Relaxed crystal structures

TaFe2B2 (I4/mmm), relaxed in r2SCAN:
{"group": "I4/mmm", "cell": {"a": 3.296, "c": 9.189}, "sites": [["Ta", "2a", 0, 0, 0], ["Fe", "4d", 0, 0.5, 0.25], ["B", "4e", 0, 0, 0.4054]]}

TaFe2B2 (P4/mbm), relaxed in r2SCAN:
{"group": "P4/mbm", "cell": {"a": 6, "c": 2.837}, "sites": [["Ta", "2a", 0, 0, 0], ["Fe", "4h", 0.1604, 0.6604, 0.5], ["B", "4g", 0.3826, 0.8826, 0]]}
